Relaxed structures from a DFT study of the reaction Si2H6(g) → SiH3* + SiH3* (dissociative adsorption) at the two atoms of one dimer (bare Si and bare Si) on otherwise H-covered Si(001)-2×1, with one Sn atom in the nearest like top site that isn't bonded to the site

They can include metastable forms and reference structures, such as a clean host or a free molecule. Learned potentials proposed many of the starting structures, and made any amorphous part.

A slab (H46Si111Sn), relaxed in r2SCAN+rVV10 with the first 64 atoms held:
158
Lattice="15.3748 0 0 0 15.3748 0 0 0 22.5" pbc="T T F"
H 1.922 0.789 6
H 5.766 0.789 6
H 9.609 0.789 6
H 13.453 0.789 6
H 1.922 3.055 6
H 5.766 3.055 6
H 9.609 3.055 6
H 13.453 3.055 6
H 1.922 4.633 6
H 5.766 4.633 6
H 9.609 4.633 6
H 13.453 4.633 6
H 1.922 6.899 6
H 5.766 6.899 6
H 9.609 6.899 6
H 13.453 6.899 6
H 1.922 8.476 6
H 5.766 8.476 6
H 9.609 8.476 6
H 13.453 8.476 6
H 1.922 10.742 6
H 5.766 10.742 6
H 9.609 10.742 6
H 13.453 10.742 6
H 1.922 12.32 6
H 5.766 12.32 6
H 9.609 12.32 6
H 13.453 12.32 6
H 1.922 14.586 6
H 5.766 14.586 6
H 9.609 14.586 6
H 13.453 14.586 6
Si 1.922 1.922 6.968
Si 5.766 1.922 6.968
Si 9.609 1.922 6.968
Si 13.453 1.922 6.968
Si 1.922 5.766 6.968
Si 5.766 5.766 6.968
Si 9.609 5.766 6.968
Si 13.453 5.766 6.968
Si 1.922 9.609 6.968
Si 5.766 9.609 6.968
Si 9.609 9.609 6.968
Si 13.453 9.609 6.968
Si 1.922 13.453 6.968
Si 5.766 13.453 6.968
Si 9.609 13.453 6.968
Si 13.453 13.453 6.968
Si 0 1.922 8.327
Si 3.844 1.922 8.327
Si 7.687 1.922 8.327
Si 11.531 1.922 8.327
Si 0 5.766 8.327
Si 3.844 5.766 8.327
Si 7.687 5.766 8.327
Si 11.531 5.766 8.327
Si 0 9.609 8.327
Si 3.844 9.609 8.327
Si 7.687 9.609 8.327
Si 11.531 9.609 8.327
Si 0 13.453 8.327
Si 3.844 13.453 8.327
Si 7.687 13.453 8.327
Si 11.531 13.453 8.327
Si 7.658 0.001 9.687
Si 11.561 0 9.685
Si 15.342 -0.001 9.683
Si 3.883 3.845 9.69
Si 7.654 3.844 9.686
Si 11.563 3.842 9.686
Si 15.342 3.844 9.685
Si 3.874 7.689 9.681
Si 7.654 7.686 9.689
Si 11.554 7.687 9.689
Si 15.343 7.689 9.683
Si 3.88 11.529 9.684
Si 7.654 11.531 9.68
Si 11.576 11.533 9.674
Si 15.347 11.531 9.683
Si 3.871 15.372 9.678
Si 9.622 11.543 10.932
Si 1.92 -0.001 10.957
Si 9.612 0.01 10.969
Si 1.923 3.844 10.959
Si 9.608 3.833 10.961
Si 1.921 7.688 10.958
Si 9.604 7.68 10.979
Si 1.925 11.53 10.959
Si 5.774 3.849 11.142
Si 13.452 3.841 11.128
Si 5.758 7.694 11.124
Si 13.45 7.691 11.118
Si 5.767 11.525 11.129
Si 13.457 11.534 11.123
Si 5.757 15.367 11.112
Si 13.453 15.371 11.122
Si 1.918 1.921 12.272
Si 9.601 1.927 12.3
Si 9.57 5.746 12.3
Si 1.92 5.767 12.274
Si 1.925 9.609 12.275
Si 9.583 9.631 12.262
Si 9.61 13.45 12.264
Si 1.922 13.452 12.274
Si 5.749 1.905 12.515
Si 13.452 1.913 12.525
Si 5.764 5.785 12.538
Si 13.459 5.775 12.52
Si 5.775 9.608 12.54
Si 13.462 9.609 12.522
Si 5.761 13.45 12.52
Si 13.453 13.451 12.528
Si 7.794 13.423 13.748
Si 7.762 1.83 13.759
Si 0.107 1.919 13.766
Si 3.728 1.919 13.766
Si 11.431 1.917 13.779
Si 11.439 5.723 13.776
Si 0.109 5.767 13.77
Si 3.73 5.77 13.769
Si 7.772 5.907 13.804
Si 0.113 9.61 13.771
Si 3.737 9.608 13.77
Si 7.808 9.588 13.788
Si 11.429 9.659 13.76
Si 11.418 13.45 13.763
Si 0.109 13.452 13.767
Si 3.734 13.452 13.767
Si 10.449 7.696 14.538
Si 0.716 -0.001 14.988
Si 0.716 3.841 14.985
Si 3.126 3.844 14.984
Si 0.718 7.688 14.991
Si 3.128 7.689 14.993
Si 0.719 11.533 14.989
Si 3.127 11.53 14.988
Si 8.373 11.522 14.982
Si 10.777 11.549 15
Si 8.397 15.316 14.979
Si 3.124 15.373 14.987
Si 10.805 15.364 14.988
Si 10.954 3.823 15.068
Sn 8.333 3.85 15.231
Si 8.242 7.748 15.208
H 3.66 0 16.381
H 0.181 3.841 16.379
H 3.659 3.842 16.379
H 11.659 3.846 16.382
H 0.176 7.688 16.382
H 3.66 7.687 16.387
H 0.181 11.532 16.381
H 3.66 11.534 16.382
H 7.844 11.545 16.378
H 11.333 11.53 16.385
H 7.856 15.324 16.37
H 0.178 15.373 16.38
H 11.337 15.354 16.383
H 7.733 3.81 16.839

A slab (H46Si111Sn), relaxed in r2SCAN+rVV10 with the first 64 atoms held:
158
Lattice="15.3748 0 0 0 15.3748 0 0 0 22.5" pbc="T T F"
H 1.922 0.789 6
H 5.766 0.789 6
H 9.609 0.789 6
H 13.453 0.789 6
H 1.922 3.055 6
H 5.766 3.055 6
H 9.609 3.055 6
H 13.453 3.055 6
H 1.922 4.633 6
H 5.766 4.633 6
H 9.609 4.633 6
H 13.453 4.633 6
H 1.922 6.899 6
H 5.766 6.899 6
H 9.609 6.899 6
H 13.453 6.899 6
H 1.922 8.476 6
H 5.766 8.476 6
H 9.609 8.476 6
H 13.453 8.476 6
H 1.922 10.742 6
H 5.766 10.742 6
H 9.609 10.742 6
H 13.453 10.742 6
H 1.922 12.32 6
H 5.766 12.32 6
H 9.609 12.32 6
H 13.453 12.32 6
H 1.922 14.586 6
H 5.766 14.586 6
H 9.609 14.586 6
H 13.453 14.586 6
Si 1.922 1.922 6.968
Si 5.766 1.922 6.968
Si 9.609 1.922 6.968
Si 13.453 1.922 6.968
Si 1.922 5.766 6.968
Si 5.766 5.766 6.968
Si 9.609 5.766 6.968
Si 13.453 5.766 6.968
Si 1.922 9.609 6.968
Si 5.766 9.609 6.968
Si 9.609 9.609 6.968
Si 13.453 9.609 6.968
Si 1.922 13.453 6.968
Si 5.766 13.453 6.968
Si 9.609 13.453 6.968
Si 13.453 13.453 6.968
Si 0 1.922 8.327
Si 3.844 1.922 8.327
Si 7.687 1.922 8.327
Si 11.531 1.922 8.327
Si 0 5.766 8.327
Si 3.844 5.766 8.327
Si 7.687 5.766 8.327
Si 11.531 5.766 8.327
Si 0 9.609 8.327
Si 3.844 9.609 8.327
Si 7.687 9.609 8.327
Si 11.531 9.609 8.327
Si 0 13.453 8.327
Si 3.844 13.453 8.327
Si 7.687 13.453 8.327
Si 11.531 13.453 8.327
Si 7.661 0.001 9.688
Si 11.564 0 9.685
Si 15.346 -0.001 9.679
Si 3.875 3.843 9.687
Si 7.65 3.841 9.682
Si 11.56 3.842 9.688
Si 15.336 3.845 9.687
Si 3.873 7.69 9.68
Si 7.668 7.686 9.692
Si 11.567 7.687 9.688
Si 15.343 7.689 9.682
Si 3.871 11.531 9.682
Si 7.646 11.533 9.677
Si 11.567 11.531 9.68
Si 15.337 11.53 9.686
Si 3.876 15.373 9.682
Si 9.603 11.539 10.936
Si 1.923 -0.001 10.957
Si 9.615 0.008 10.971
Si 1.919 3.844 10.958
Si 9.599 3.829 10.958
Si 1.922 7.689 10.957
Si 9.622 7.675 10.982
Si 1.918 11.531 10.958
Si 5.767 3.841 11.13
Si 13.448 3.849 11.135
Si 5.766 7.695 11.113
Si 13.46 7.692 11.126
Si 5.759 11.535 11.12
Si 13.45 11.524 11.132
Si 5.765 15.369 11.121
Si 13.46 15.37 11.116
Si 1.92 1.921 12.272
Si 9.608 1.927 12.301
Si 9.638 5.736 12.295
Si 1.919 5.767 12.273
Si 1.92 9.609 12.275
Si 9.643 9.626 12.268
Si 9.616 13.448 12.265
Si 1.923 13.453 12.274
Si 5.755 1.91 12.525
Si 13.459 1.911 12.516
Si 5.746 5.783 12.511
Si 13.446 5.779 12.535
Si 5.755 9.613 12.519
Si 13.443 9.604 12.542
Si 5.766 13.449 12.529
Si 13.458 13.453 12.521
Si 7.773 1.845 13.77
Si 0.109 1.92 13.765
Si 3.729 1.919 13.768
Si 11.445 1.918 13.773
Si 0.107 5.77 13.766
Si 3.729 5.769 13.769
Si 7.766 5.813 13.753
Si 11.433 5.821 13.806
Si 0.108 9.608 13.768
Si 3.731 9.611 13.771
Si 11.416 9.562 13.801
Si 7.786 9.686 13.76
Si 7.805 13.43 13.758
Si 11.43 13.447 13.758
Si 0.11 13.452 13.766
Si 3.734 13.453 13.769
Si 8.77 7.744 14.526
Si 0.716 -0.001 14.987
Si 3.124 -0.001 14.989
Si 0.715 3.845 14.983
Si 3.124 3.843 14.985
Si 11.047 3.856 15.04
Si 0.717 7.688 14.99
Si 3.126 7.689 14.991
Si 0.716 11.53 14.987
Si 3.124 11.533 14.989
Si 10.855 11.522 14.985
Si 8.45 11.552 15.003
Si 8.413 15.326 14.985
Si 10.822 15.365 14.983
Si 10.974 7.694 15.212
Sn 8.435 3.837 15.257
H 0.18 -0.001 16.38
H 3.661 0.001 16.382
H 0.183 3.843 16.378
H 3.661 3.845 16.378
H 11.717 3.833 16.373
H 0.184 7.687 16.384
H 3.668 7.688 16.382
H 0.182 11.533 16.381
H 3.661 11.532 16.382
H 7.889 11.532 16.385
H 11.376 11.547 16.384
H 7.875 15.33 16.378
H 11.353 15.354 16.379
H 7.762 3.878 16.835

A slab (H46Si111Sn), relaxed in r2SCAN+rVV10 with the first 64 atoms held:
158
Lattice="15.3748 0 0 0 15.3748 0 0 0 27.5" pbc="T T F"
H 1.922 0.789 6
H 5.766 0.789 6
H 9.609 0.789 6
H 13.453 0.789 6
H 1.922 3.055 6
H 5.766 3.055 6
H 9.609 3.055 6
H 13.453 3.055 6
H 1.922 4.633 6
H 5.766 4.633 6
H 9.609 4.633 6
H 13.453 4.633 6
H 1.922 6.899 6
H 5.766 6.899 6
H 9.609 6.899 6
H 13.453 6.899 6
H 1.922 8.476 6
H 5.766 8.476 6
H 9.609 8.476 6
H 13.453 8.476 6
H 1.922 10.742 6
H 5.766 10.742 6
H 9.609 10.742 6
H 13.453 10.742 6
H 1.922 12.32 6
H 5.766 12.32 6
H 9.609 12.32 6
H 13.453 12.32 6
H 1.922 14.586 6
H 5.766 14.586 6
H 9.609 14.586 6
H 13.453 14.586 6
Si 1.922 1.922 6.968
Si 5.766 1.922 6.968
Si 9.609 1.922 6.968
Si 13.453 1.922 6.968
Si 1.922 5.766 6.968
Si 5.766 5.766 6.968
Si 9.609 5.766 6.968
Si 13.453 5.766 6.968
Si 1.922 9.609 6.968
Si 5.766 9.609 6.968
Si 9.609 9.609 6.968
Si 13.453 9.609 6.968
Si 1.922 13.453 6.968
Si 5.766 13.453 6.968
Si 9.609 13.453 6.968
Si 13.453 13.453 6.968
Si 0 1.922 8.327
Si 3.844 1.922 8.327
Si 7.687 1.922 8.327
Si 11.531 1.922 8.327
Si 0 5.766 8.327
Si 3.844 5.766 8.327
Si 7.687 5.766 8.327
Si 11.531 5.766 8.327
Si 0 9.609 8.327
Si 3.844 9.609 8.327
Si 7.687 9.609 8.327
Si 11.531 9.609 8.327
Si 0 13.453 8.327
Si 3.844 13.453 8.327
Si 7.687 13.453 8.327
Si 11.531 13.453 8.327
Si 7.661 0.001 9.688
Si 11.564 0 9.685
Si 15.346 -0.001 9.68
Si 3.875 3.843 9.687
Si 7.65 3.841 9.681
Si 11.56 3.842 9.688
Si 15.336 3.845 9.687
Si 3.874 7.69 9.68
Si 7.669 7.686 9.691
Si 11.568 7.687 9.687
Si 15.343 7.689 9.682
Si 3.871 11.531 9.682
Si 7.646 11.533 9.676
Si 11.567 11.53 9.68
Si 15.337 11.53 9.686
Si 3.876 15.373 9.682
Si 9.603 11.539 10.935
Si 1.923 -0.001 10.957
Si 9.615 0.009 10.971
Si 1.919 3.844 10.958
Si 9.598 3.83 10.958
Si 1.922 7.689 10.958
Si 9.623 7.675 10.981
Si 1.918 11.531 10.959
Si 5.767 3.841 11.129
Si 13.448 3.849 11.135
Si 5.767 7.696 11.113
Si 13.46 7.692 11.126
Si 5.76 11.536 11.12
Si 13.449 11.524 11.133
Si 5.765 15.369 11.121
Si 13.46 15.37 11.116
Si 1.92 1.921 12.272
Si 9.608 1.928 12.302
Si 9.639 5.737 12.296
Si 1.919 5.767 12.273
Si 1.92 9.61 12.275
Si 9.644 9.626 12.269
Si 9.616 13.448 12.266
Si 1.923 13.453 12.274
Si 5.755 1.91 12.525
Si 13.459 1.911 12.516
Si 5.746 5.781 12.511
Si 13.448 5.78 12.534
Si 5.756 9.614 12.519
Si 13.444 9.604 12.542
Si 5.766 13.449 12.529
Si 13.458 13.453 12.521
Si 7.774 1.845 13.771
Si 0.109 1.92 13.765
Si 3.73 1.919 13.768
Si 11.445 1.919 13.773
Si 0.108 5.77 13.767
Si 3.729 5.768 13.768
Si 7.766 5.81 13.753
Si 11.436 5.821 13.806
Si 0.108 9.607 13.769
Si 3.732 9.612 13.77
Si 11.418 9.563 13.802
Si 7.786 9.689 13.76
Si 7.806 13.43 13.758
Si 11.43 13.448 13.758
Si 0.11 13.452 13.767
Si 3.735 13.453 13.769
Si 8.768 7.744 14.52
Si 0.716 -0.001 14.987
Si 3.124 -0.001 14.989
Si 0.715 3.845 14.983
Si 3.125 3.843 14.985
Si 11.049 3.856 15.04
Si 0.72 7.688 14.991
Si 3.128 7.689 14.99
Si 0.716 11.53 14.988
Si 3.124 11.533 14.99
Si 10.857 11.523 14.987
Si 8.453 11.553 15.004
Si 8.414 15.326 14.985
Si 10.823 15.365 14.983
Si 10.969 7.695 15.207
Sn 8.437 3.837 15.258
H 0.18 -0.001 16.38
H 3.661 0.001 16.382
H 0.183 3.843 16.378
H 3.662 3.845 16.378
H 11.717 3.834 16.375
H 0.188 7.687 16.385
H 3.67 7.688 16.381
H 0.182 11.532 16.382
H 3.663 11.532 16.382
H 7.892 11.533 16.386
H 11.378 11.549 16.386
H 7.876 15.329 16.379
H 11.354 15.354 16.379
H 7.766 3.881 16.836

A slab (H52Si113Sn), relaxed in r2SCAN+rVV10 with the first 64 atoms held:
166
Lattice="15.3748 0 0 0 15.3748 0 0 0 27.5" pbc="T T F"
H 1.922 0.789 6
H 5.766 0.789 6
H 9.609 0.789 6
H 13.453 0.789 6
H 1.922 3.055 6
H 5.766 3.055 6
H 9.609 3.055 6
H 13.453 3.055 6
H 1.922 4.633 6
H 5.766 4.633 6
H 9.609 4.633 6
H 13.453 4.633 6
H 1.922 6.899 6
H 5.766 6.899 6
H 9.609 6.899 6
H 13.453 6.899 6
H 1.922 8.476 6
H 5.766 8.476 6
H 9.609 8.476 6
H 13.453 8.476 6
H 1.922 10.742 6
H 5.766 10.742 6
H 9.609 10.742 6
H 13.453 10.742 6
H 1.922 12.32 6
H 5.766 12.32 6
H 9.609 12.32 6
H 13.453 12.32 6
H 1.922 14.586 6
H 5.766 14.586 6
H 9.609 14.586 6
H 13.453 14.586 6
Si 1.922 1.922 6.968
Si 5.766 1.922 6.968
Si 9.609 1.922 6.968
Si 13.453 1.922 6.968
Si 1.922 5.766 6.968
Si 5.766 5.766 6.968
Si 9.609 5.766 6.968
Si 13.453 5.766 6.968
Si 1.922 9.609 6.968
Si 5.766 9.609 6.968
Si 9.609 9.609 6.968
Si 13.453 9.609 6.968
Si 1.922 13.453 6.968
Si 5.766 13.453 6.968
Si 9.609 13.453 6.968
Si 13.453 13.453 6.968
Si 0 1.922 8.327
Si 3.844 1.922 8.327
Si 7.687 1.922 8.327
Si 11.531 1.922 8.327
Si 0 5.766 8.327
Si 3.844 5.766 8.327
Si 7.687 5.766 8.327
Si 11.531 5.766 8.327
Si 0 9.609 8.327
Si 3.844 9.609 8.327
Si 7.687 9.609 8.327
Si 11.531 9.609 8.327
Si 0 13.453 8.327
Si 3.844 13.453 8.327
Si 7.687 13.453 8.327
Si 11.531 13.453 8.327
Si 7.661 0.001 9.688
Si 11.564 0 9.684
Si 15.345 -0.001 9.68
Si 3.875 3.844 9.688
Si 7.653 3.843 9.685
Si 11.558 3.843 9.691
Si 15.334 3.846 9.688
Si 3.871 7.689 9.679
Si 7.667 7.686 9.688
Si 11.568 7.686 9.686
Si 15.341 7.689 9.682
Si 3.871 11.532 9.681
Si 7.652 11.533 9.679
Si 11.571 11.533 9.678
Si 15.337 11.529 9.687
Si 3.875 15.372 9.681
Si 9.612 11.541 10.937
Si 1.922 -0.001 10.958
Si 9.615 0.008 10.97
Si 1.918 3.845 10.959
Si 9.599 3.838 10.969
Si 1.92 7.688 10.958
Si 9.62 7.674 10.973
Si 1.919 11.53 10.958
Si 5.768 3.842 11.131
Si 13.445 3.853 11.138
Si 5.764 7.693 11.109
Si 13.459 7.691 11.126
Si 5.76 11.536 11.117
Si 13.45 11.522 11.134
Si 5.763 15.368 11.118
Si 13.459 15.37 11.117
Si 1.919 1.922 12.273
Si 9.61 1.926 12.3
Si 9.638 5.749 12.305
Si 1.916 5.767 12.275
Si 1.919 9.609 12.275
Si 9.657 9.623 12.252
Si 9.617 13.449 12.268
Si 1.922 13.453 12.274
Si 5.753 1.909 12.522
Si 13.457 1.912 12.517
Si 5.747 5.783 12.515
Si 13.435 5.783 12.54
Si 5.754 9.611 12.51
Si 13.435 9.602 12.543
Si 5.766 13.449 12.528
Si 13.455 13.451 12.522
Si 7.803 9.678 13.71
Si 7.771 1.834 13.762
Si 0.107 1.92 13.766
Si 3.729 1.919 13.767
Si 11.444 1.92 13.775
Si 0.102 5.771 13.767
Si 3.729 5.769 13.769
Si 7.77 5.824 13.754
Si 11.426 5.85 13.822
Si 11.41 9.537 13.803
Si 0.103 9.607 13.767
Si 3.733 9.611 13.769
Si 7.803 13.424 13.76
Si 11.428 13.443 13.763
Si 0.109 13.452 13.766
Si 3.735 13.453 13.768
Si 8.709 7.755 14.648
Si 0.715 -0.001 14.986
Si 0.713 3.846 14.983
Si 3.124 3.844 14.985
Si 11.045 3.866 15.033
Si 0.716 7.689 14.991
Si 3.124 7.691 14.989
Si 0.715 11.529 14.985
Si 3.124 11.533 14.987
Si 8.445 11.531 14.984
Si 10.851 11.507 14.975
Si 8.412 15.321 14.985
Si 3.123 15.373 14.988
Si 10.822 15.364 14.985
Sn 8.43 3.829 15.24
Si 10.987 7.704 15.277
H 7.743 7.996 16.207
H 3.66 0 16.382
H 0.184 3.843 16.379
H 3.661 3.846 16.379
H 11.704 3.832 16.373
H 0.186 7.689 16.387
H 3.667 7.691 16.382
H 0.184 11.532 16.381
H 3.661 11.53 16.381
H 7.877 11.489 16.366
H 11.362 11.531 16.379
H 7.873 15.332 16.378
H 0.18 15.373 16.38
H 11.349 15.356 16.382
H 7.759 3.837 16.824
H 6.314 6.326 17.156
Si 7.323 7.343 17.537
H 9.927 5.526 17.814
H 6.672 8.471 18.248
Si 9.219 6.532 18.636
H 10.104 7.669 18.975
H 8.721 5.898 19.886

A slab (H52Si113Sn), relaxed in r2SCAN+rVV10 with the first 64 atoms held:
166
Lattice="15.3748 0 0 0 15.3748 0 0 0 27.5" pbc="T T F"
H 1.922 0.789 6
H 5.766 0.789 6
H 9.609 0.789 6
H 13.453 0.789 6
H 1.922 3.055 6
H 5.766 3.055 6
H 9.609 3.055 6
H 13.453 3.055 6
H 1.922 4.633 6
H 5.766 4.633 6
H 9.609 4.633 6
H 13.453 4.633 6
H 1.922 6.899 6
H 5.766 6.899 6
H 9.609 6.899 6
H 13.453 6.899 6
H 1.922 8.476 6
H 5.766 8.476 6
H 9.609 8.476 6
H 13.453 8.476 6
H 1.922 10.742 6
H 5.766 10.742 6
H 9.609 10.742 6
H 13.453 10.742 6
H 1.922 12.32 6
H 5.766 12.32 6
H 9.609 12.32 6
H 13.453 12.32 6
H 1.922 14.586 6
H 5.766 14.586 6
H 9.609 14.586 6
H 13.453 14.586 6
Si 1.922 1.922 6.968
Si 5.766 1.922 6.968
Si 9.609 1.922 6.968
Si 13.453 1.922 6.968
Si 1.922 5.766 6.968
Si 5.766 5.766 6.968
Si 9.609 5.766 6.968
Si 13.453 5.766 6.968
Si 1.922 9.609 6.968
Si 5.766 9.609 6.968
Si 9.609 9.609 6.968
Si 13.453 9.609 6.968
Si 1.922 13.453 6.968
Si 5.766 13.453 6.968
Si 9.609 13.453 6.968
Si 13.453 13.453 6.968
Si 0 1.922 8.327
Si 3.844 1.922 8.327
Si 7.687 1.922 8.327
Si 11.531 1.922 8.327
Si 0 5.766 8.327
Si 3.844 5.766 8.327
Si 7.687 5.766 8.327
Si 11.531 5.766 8.327
Si 0 9.609 8.327
Si 3.844 9.609 8.327
Si 7.687 9.609 8.327
Si 11.531 9.609 8.327
Si 0 13.453 8.327
Si 3.844 13.453 8.327
Si 7.687 13.453 8.327
Si 11.531 13.453 8.327
Si 7.661 0.001 9.689
Si 11.564 0 9.685
Si 15.346 -0.001 9.68
Si 3.874 3.843 9.686
Si 7.65 3.841 9.68
Si 11.56 3.843 9.689
Si 15.336 3.845 9.686
Si 3.873 7.69 9.681
Si 7.67 7.686 9.692
Si 11.566 7.687 9.689
Si 15.343 7.689 9.683
Si 3.869 11.532 9.681
Si 7.647 11.534 9.674
Si 11.568 11.531 9.68
Si 15.338 11.53 9.685
Si 3.876 15.373 9.682
Si 9.603 11.54 10.933
Si 1.923 0 10.958
Si 9.615 0.008 10.972
Si 1.917 3.845 10.959
Si 9.598 3.83 10.957
Si 1.921 7.688 10.96
Si 9.622 7.673 10.986
Si 1.918 11.531 10.959
Si 5.766 3.838 11.126
Si 13.449 3.85 11.136
Si 5.767 7.695 11.113
Si 13.459 7.691 11.128
Si 5.759 11.539 11.115
Si 13.451 11.525 11.132
Si 5.765 15.369 11.121
Si 13.46 15.371 11.116
Si 1.919 1.922 12.273
Si 9.607 1.928 12.3
Si 9.634 5.734 12.302
Si 1.916 5.766 12.276
Si 1.919 9.61 12.275
Si 9.64 9.628 12.268
Si 9.617 13.446 12.266
Si 1.923 13.453 12.274
Si 5.755 1.91 12.524
Si 13.46 1.912 12.517
Si 5.744 5.776 12.507
Si 13.451 5.779 12.539
Si 5.753 9.619 12.512
Si 13.449 9.606 12.541
Si 5.766 13.449 12.529
Si 13.459 13.453 12.522
Si 7.773 1.845 13.769
Si 0.109 1.922 13.768
Si 3.729 1.92 13.768
Si 11.444 1.92 13.77
Si 0.108 5.772 13.778
Si 3.73 5.765 13.765
Si 7.756 5.798 13.755
Si 11.436 5.811 13.807
Si 0.111 9.607 13.775
Si 3.734 9.615 13.766
Si 11.42 9.576 13.792
Si 7.779 9.698 13.753
Si 7.806 13.43 13.758
Si 11.43 13.449 13.759
Si 0.111 13.452 13.768
Si 3.735 13.453 13.769
Si 8.732 7.744 14.509
Si 0.717 0 14.988
Si 3.125 -0.001 14.989
Si 0.715 3.845 14.989
Si 3.125 3.843 14.987
Si 11.046 3.849 15.049
Si 0.738 7.69 14.993
Si 3.141 7.69 14.982
Si 0.718 11.531 14.99
Si 3.126 11.534 14.99
Si 10.856 11.525 14.99
Si 8.451 11.554 15.007
Si 8.413 15.326 14.983
Si 10.822 15.367 14.982
Si 10.934 7.701 15.156
Sn 8.435 3.83 15.268
H 0.181 -0.001 16.381
H 3.663 0.001 16.381
H 0.185 3.839 16.385
H 3.666 3.845 16.379
H 11.719 3.803 16.38
H 0.241 7.696 16.399
H 3.683 7.69 16.374
H 0.184 11.534 16.385
H 3.666 11.531 16.381
H 7.889 11.532 16.388
H 11.379 11.546 16.388
H 7.875 15.331 16.376
H 11.353 15.357 16.378
H 13.33 6.134 16.701
H 7.753 3.861 16.841
H 13.225 8.449 17.404
H 10.052 5.727 17.713
Si 12.979 7.046 17.823
Si 10.77 6.727 18.547
H 10.009 8.002 18.53
H 13.917 6.741 18.943
H 10.772 6.215 19.948

A slab (H52Si113Sn), relaxed in r2SCAN+rVV10 with the first 64 atoms held:
166
Lattice="15.3748 0 0 0 15.3748 0 0 0 27.5" pbc="T T F"
H 1.922 0.789 6
H 5.766 0.789 6
H 9.609 0.789 6
H 13.453 0.789 6
H 1.922 3.055 6
H 5.766 3.055 6
H 9.609 3.055 6
H 13.453 3.055 6
H 1.922 4.633 6
H 5.766 4.633 6
H 9.609 4.633 6
H 13.453 4.633 6
H 1.922 6.899 6
H 5.766 6.899 6
H 9.609 6.899 6
H 13.453 6.899 6
H 1.922 8.476 6
H 5.766 8.476 6
H 9.609 8.476 6
H 13.453 8.476 6
H 1.922 10.742 6
H 5.766 10.742 6
H 9.609 10.742 6
H 13.453 10.742 6
H 1.922 12.32 6
H 5.766 12.32 6
H 9.609 12.32 6
H 13.453 12.32 6
H 1.922 14.586 6
H 5.766 14.586 6
H 9.609 14.586 6
H 13.453 14.586 6
Si 1.922 1.922 6.968
Si 5.766 1.922 6.968
Si 9.609 1.922 6.968
Si 13.453 1.922 6.968
Si 1.922 5.766 6.968
Si 5.766 5.766 6.968
Si 9.609 5.766 6.968
Si 13.453 5.766 6.968
Si 1.922 9.609 6.968
Si 5.766 9.609 6.968
Si 9.609 9.609 6.968
Si 13.453 9.609 6.968
Si 1.922 13.453 6.968
Si 5.766 13.453 6.968
Si 9.609 13.453 6.968
Si 13.453 13.453 6.968
Si 0 1.922 8.327
Si 3.844 1.922 8.327
Si 7.687 1.922 8.327
Si 11.531 1.922 8.327
Si 0 5.766 8.327
Si 3.844 5.766 8.327
Si 7.687 5.766 8.327
Si 11.531 5.766 8.327
Si 0 9.609 8.327
Si 3.844 9.609 8.327
Si 7.687 9.609 8.327
Si 11.531 9.609 8.327
Si 0 13.453 8.327
Si 3.844 13.453 8.327
Si 7.687 13.453 8.327
Si 11.531 13.453 8.327
Si 7.661 0.001 9.687
Si 11.565 0.001 9.683
Si 3.876 3.844 9.687
Si 7.654 3.843 9.685
Si 11.559 3.843 9.69
Si 15.336 3.845 9.686
Si 3.873 7.69 9.68
Si 7.667 7.686 9.689
Si 11.567 7.687 9.686
Si 15.341 7.689 9.682
Si 3.872 11.531 9.682
Si 7.652 11.532 9.679
Si 11.568 11.531 9.68
Si 15.338 11.53 9.686
Si 3.874 15.373 9.681
Si 15.345 15.373 9.679
Si 9.61 11.535 10.942
Si 1.922 -0.001 10.957
Si 9.616 0.009 10.967
Si 1.918 3.845 10.958
Si 9.6 3.839 10.968
Si 1.921 7.688 10.957
Si 9.619 7.678 10.976
Si 1.919 11.53 10.958
Si 5.769 3.842 11.13
Si 13.447 3.851 11.135
Si 5.765 7.695 11.112
Si 13.458 7.692 11.126
Si 5.762 11.533 11.119
Si 13.45 11.523 11.132
Si 5.763 15.369 11.117
Si 13.459 15.369 11.116
Si 1.919 1.921 12.272
Si 9.607 1.927 12.299
Si 1.917 5.767 12.273
Si 9.644 5.752 12.302
Si 1.918 9.609 12.275
Si 9.646 9.62 12.27
Si 9.62 13.45 12.262
Si 1.922 13.452 12.274
Si 5.753 1.909 12.523
Si 13.458 1.911 12.514
Si 5.748 5.783 12.514
Si 13.441 5.78 12.534
Si 5.757 9.611 12.519
Si 13.435 9.604 12.542
Si 5.764 13.45 12.523
Si 13.456 13.451 12.522
Si 7.776 5.816 13.745
Si 7.797 9.672 13.744
Si 7.804 13.431 13.745
Si 7.771 1.837 13.767
Si 0.107 1.92 13.765
Si 3.729 1.919 13.767
Si 11.444 1.917 13.768
Si 0.103 5.77 13.765
Si 3.729 5.768 13.768
Si 11.435 5.843 13.816
Si 11.414 9.541 13.805
Si 0.103 9.607 13.767
Si 3.732 9.61 13.768
Si 11.428 13.443 13.763
Si 0.109 13.451 13.766
Si 3.735 13.452 13.767
Si 8.692 7.74 14.683
Si 0.715 -0.001 14.985
Si 0.713 3.846 14.981
Si 3.123 3.843 14.984
Si 11.048 3.86 15.027
Si 0.715 7.688 14.99
Si 3.124 7.689 14.989
Si 0.715 11.529 14.985
Si 3.124 11.532 14.987
Si 8.438 11.549 14.984
Si 10.846 11.51 14.979
Si 8.412 15.32 14.982
Si 3.123 15.373 14.988
Si 10.821 15.365 14.982
Sn 8.432 3.834 15.243
Si 10.995 7.698 15.263
H 7.845 7.573 16.253
H 0.18 -0.001 16.379
H 3.66 0 16.381
H 0.183 3.843 16.377
H 3.659 3.844 16.378
H 11.718 3.818 16.361
H 0.184 7.687 16.385
H 3.668 7.688 16.38
H 0.183 11.532 16.381
H 3.661 11.53 16.381
H 11.355 11.537 16.384
H 7.866 11.556 16.363
H 7.871 15.322 16.374
H 11.349 15.358 16.38
H 7.757 3.882 16.825
H 8.943 9.459 17.332
H 10.112 5.448 17.617
Si 8.388 8.118 17.611
H 7.096 8.266 18.339
Si 9.871 6.57 18.551
H 11.129 7.251 18.924
H 9.219 6.039 19.781
